Relaxed surfaces of Ag3Pt (P63/mmc)

Miller indices refer to the conventional cell with roughly a = 5.7 Å, c = 4.7 Å. A slab's termination, or an adsorbate's site, needn't be the most stable one. Unless it was free, the lattice is the bulk crystal's, which may come from another functional.

A (10-10) slab (12 Ag and 4 Pt atoms), relaxed in RPBE:
16
Lattice="4.8055 0 0 0 5.8441 0 0 0 22.8167" pbc="T T F"
Ag 1.201 1.441 7.297
Ag 1.201 4.403 7.297
Ag 3.604 2.922 7.97
Pt 3.604 0 8.053
Pt 1.201 2.922 9.742
Ag 1.201 0 9.765
Ag 3.604 1.494 10.538
Ag 3.604 4.35 10.538
Ag 1.201 1.494 12.279
Ag 1.201 4.35 12.279
Ag 3.604 0 13.052
Pt 3.604 2.922 13.074
Pt 1.201 0 14.764
Ag 1.201 2.922 14.846
Ag 3.604 1.441 15.52
Ag 3.604 4.403 15.52

A (10-10) slab with O added as an adsorbate (24 Ag, 1 O and 8 Pt atoms), relaxed in RPBE with the first 16 atoms held:
33
Lattice="4.8055 5.8441 0 -4.8055 5.8441 0 0 0 22.8167" pbc="T T F"
Ag -3.604 4.403 6.047
Ag 1.201 4.403 6.047
Ag -3.604 7.286 6.047
Ag 1.201 7.286 6.047
Ag -1.201 2.922 6.72
Ag -1.201 8.766 6.72
Pt -1.201 5.844 6.803
Pt 3.604 5.844 6.803
Pt 1.201 2.922 8.492
Ag -3.604 5.844 8.515
Ag 1.201 5.844 8.515
Pt 1.201 8.766 8.492
Ag -1.201 1.494 9.288
Ag -1.201 4.35 9.288
Ag -1.201 7.338 9.288
Ag -1.201 10.194 9.288
Ag 1.189 1.467 11.044
Ag 1.201 4.345 11.011
Ag 1.201 7.343 11.011
Ag 1.189 10.221 11.044
Pt -1.203 2.935 11.831
Ag -1.209 5.844 11.838
Ag 3.615 5.844 11.813
Pt -1.203 8.753 11.831
Pt 1.2 5.844 13.471
Ag 1.175 2.95 13.567
Pt -3.669 5.844 13.631
Ag 1.175 8.738 13.567
Ag -1.166 4.331 14.338
Ag 3.555 4.402 14.278
Ag 3.555 7.286 14.278
Ag -1.166 7.357 14.338
O -2.579 5.844 15.255

A (10-10) slab with O added as an adsorbate (24 Ag, 1 O and 8 Pt atoms), relaxed in RPBE with the first 16 atoms held:
33
Lattice="4.8055 5.8441 0 -4.8055 5.8441 0 0 0 22.8167" pbc="T T F"
Ag -3.604 4.403 6.047
Ag 1.201 4.403 6.047
Ag -3.604 7.286 6.047
Ag 1.201 7.286 6.047
Ag -1.201 2.922 6.72
Ag -1.201 8.766 6.72
Pt -1.201 5.844 6.803
Pt 3.604 5.844 6.803
Pt 1.201 2.922 8.492
Ag -3.604 5.844 8.515
Ag 1.201 5.844 8.515
Pt 1.201 8.766 8.492
Ag -1.201 1.494 9.288
Ag -1.201 4.35 9.288
Ag -1.201 7.338 9.288
Ag -1.201 10.194 9.288
Ag 1.201 4.364 11.037
Ag 1.2 7.345 11.009
Ag 1.203 10.203 11.036
Ag 1.2 1.499 11.055
Pt -1.213 2.927 11.823
Ag -1.211 5.86 11.813
Ag 3.612 5.866 11.821
Pt -1.194 8.773 11.819
Pt 1.201 5.907 13.502
Ag 1.197 3.079 13.61
Pt -3.599 5.766 13.556
Ag 1.203 8.748 13.564
Ag -1.192 4.422 14.272
Ag 3.592 4.414 14.267
Ag -1.184 7.315 14.325
Ag 3.568 7.31 14.349
O -3.714 7.088 15.002

A (10-10) slab with O added as an adsorbate (24 Ag, 1 O and 8 Pt atoms), relaxed in RPBE with the first 16 atoms held:
33
Lattice="4.8055 5.8441 0 -4.8055 5.8441 0 0 0 22.8167" pbc="T T F"
Ag -3.604 4.403 6.047
Ag 1.201 4.403 6.047
Ag -3.604 7.286 6.047
Ag 1.201 7.286 6.047
Ag -1.201 2.922 6.72
Ag -1.201 8.766 6.72
Pt -1.201 5.844 6.803
Pt 3.604 5.844 6.803
Pt 1.201 2.922 8.492
Ag -3.604 5.844 8.515
Ag 1.201 5.844 8.515
Pt 1.201 8.766 8.492
Ag -1.201 1.494 9.288
Ag -1.201 4.35 9.288
Ag -1.201 7.338 9.288
Ag -1.201 10.194 9.288
Ag 1.201 1.476 11.033
Ag 1.201 4.357 11.018
Ag 1.201 7.331 11.018
Ag 1.201 10.212 11.033
Pt -1.201 2.922 11.828
Ag -1.222 5.844 11.827
Ag 3.625 5.844 11.827
Pt -1.201 8.766 11.828
Pt 1.201 5.844 13.504
Ag 1.201 2.961 13.561
Pt -3.604 5.844 13.585
Ag 1.201 8.727 13.561
Ag -1.183 4.387 14.309
Ag 3.585 4.387 14.309
Ag -1.183 7.301 14.309
Ag 3.585 7.301 14.309
O -3.604 5.844 15.464

A (10-10) slab with OH added as an adsorbate (24 Ag, 1 H, 1 O and 8 Pt atoms), relaxed in RPBE with the first 16 atoms held:
34
Lattice="4.8055 5.8441 0 -4.8055 5.8441 0 0 0 22.8167" pbc="T T F"
Ag -3.604 4.403 6.047
Ag 1.201 4.403 6.047
Ag -3.604 7.286 6.047
Ag 1.201 7.286 6.047
Ag -1.201 2.922 6.72
Ag -1.201 8.766 6.72
Pt -1.201 5.844 6.803
Pt 3.604 5.844 6.803
Pt 1.201 2.922 8.492
Ag -3.604 5.844 8.515
Ag 1.201 5.844 8.515
Pt 1.201 8.766 8.492
Ag -1.201 1.494 9.288
Ag -1.201 4.35 9.288
Ag -1.201 7.338 9.288
Ag -1.201 10.194 9.288
Ag 1.197 1.497 11.009
Ag 1.208 4.347 11.008
Ag 1.208 7.341 11.008
Ag 1.197 10.191 11.009
Ag 3.61 5.844 11.793
Pt -1.202 2.969 11.884
Ag -1.2 5.844 11.865
Pt -1.202 8.719 11.884
Pt -3.649 5.844 13.445
Pt 1.245 5.844 13.436
Ag 1.192 2.927 13.571
Ag 1.192 8.761 13.571
Ag 3.6 4.411 14.284
Ag 3.6 7.277 14.284
Ag -1.218 4.364 14.368
Ag -1.218 7.325 14.368
O -1.246 5.844 16.051
H -2.14 5.844 16.434

A (10-10) slab with OH added as an adsorbate (24 Ag, 1 H, 1 O and 8 Pt atoms), relaxed in RPBE with the first 16 atoms held:
34
Lattice="4.8055 5.8441 0 -4.8055 5.8441 0 0 0 22.8167" pbc="T T F"
Ag -3.604 4.403 6.047
Ag 1.201 4.403 6.047
Ag -3.604 7.286 6.047
Ag 1.201 7.286 6.047
Ag -1.201 2.922 6.72
Ag -1.201 8.766 6.72
Pt -1.201 5.844 6.803
Pt 3.604 5.844 6.803
Pt 1.201 2.922 8.492
Ag -3.604 5.844 8.515
Ag 1.201 5.844 8.515
Pt 1.201 8.766 8.492
Ag -1.201 1.494 9.288
Ag -1.201 4.35 9.288
Ag -1.201 7.338 9.288
Ag -1.201 10.194 9.288
Ag 1.197 1.468 11.037
Ag 1.208 4.351 11.015
Ag 1.208 7.337 11.015
Ag 1.197 10.22 11.037
Pt -1.204 2.939 11.828
Ag 3.634 5.844 11.806
Pt -1.204 8.749 11.828
Ag -1.206 5.844 11.854
Pt 1.2 5.844 13.488
Ag 1.187 2.935 13.563
Pt -3.656 5.844 13.565
Ag 1.187 8.753 13.563
Ag -1.155 4.315 14.325
Ag 3.559 4.409 14.276
Ag 3.559 7.279 14.276
Ag -1.155 7.373 14.325
O -2.625 5.844 15.486
H -3.245 5.844 16.233

A (10-10) slab with OH added as an adsorbate (24 Ag, 1 H, 1 O and 8 Pt atoms), relaxed in RPBE with the first 16 atoms held:
34
Lattice="4.8055 5.8441 0 -4.8055 5.8441 0 0 0 22.8167" pbc="T T F"
Ag -3.604 4.403 6.047
Ag 1.201 4.403 6.047
Ag -3.604 7.286 6.047
Ag 1.201 7.286 6.047
Ag -1.201 2.922 6.72
Ag -1.201 8.766 6.72
Pt -1.201 5.844 6.803
Pt 3.604 5.844 6.803
Pt 1.201 2.922 8.492
Ag -3.604 5.844 8.515
Ag 1.201 5.844 8.515
Pt 1.201 8.766 8.492
Ag -1.201 1.494 9.288
Ag -1.201 4.35 9.288
Ag -1.201 7.338 9.288
Ag -1.201 10.194 9.288
Ag 1.204 4.342 11.02
Ag 1.205 7.33 11.013
Ag 1.2 10.218 11.033
Ag 1.197 1.46 11.069
Pt -1.199 2.936 11.841
Ag -1.212 5.824 11.822
Ag 3.629 5.847 11.813
Pt -1.207 8.768 11.804
Pt 1.199 5.834 13.498
Ag 1.196 8.733 13.538
Ag 1.179 2.942 13.601
Pt -3.626 5.857 13.61
Ag -1.17 7.319 14.232
Ag 3.568 4.387 14.274
Ag 3.565 7.289 14.28
Ag -1.176 4.39 14.359
O -3.156 5.286 15.613
H -3.059 6.109 16.125

A (10-10) slab with OH added as an adsorbate (24 Ag, 1 H, 1 O and 8 Pt atoms), relaxed in RPBE with the first 16 atoms held:
34
Lattice="4.8055 5.8441 0 -4.8055 5.8441 0 0 0 22.8167" pbc="T T F"
Ag -3.604 4.403 6.047
Ag 1.201 4.403 6.047
Ag -3.604 7.286 6.047
Ag 1.201 7.286 6.047
Ag -1.201 2.922 6.72
Ag -1.201 8.766 6.72
Pt -1.201 5.844 6.803
Pt 3.604 5.844 6.803
Pt 1.201 2.922 8.492
Ag -3.604 5.844 8.515
Ag 1.201 5.844 8.515
Pt 1.201 8.766 8.492
Ag -1.201 1.494 9.288
Ag -1.201 4.35 9.288
Ag -1.201 7.338 9.288
Ag -1.201 10.194 9.288
Ag 1.201 4.342 11.021
Ag 1.201 7.33 11.015
Ag 1.201 10.22 11.037
Ag -3.604 7.302 11.068
Pt -1.198 2.927 11.821
Ag -1.218 5.836 11.815
Ag 3.621 5.836 11.815
Pt -1.205 8.771 11.821
Pt 1.201 5.831 13.5
Ag 1.201 8.731 13.545
Ag 1.201 2.941 13.6
Pt -3.604 5.855 13.616
Ag -1.18 4.389 14.304
Ag 3.583 4.389 14.304
Ag -1.168 7.3 14.26
Ag 3.571 7.3 14.26
O -3.604 5.369 15.659
H -3.604 6.217 16.138
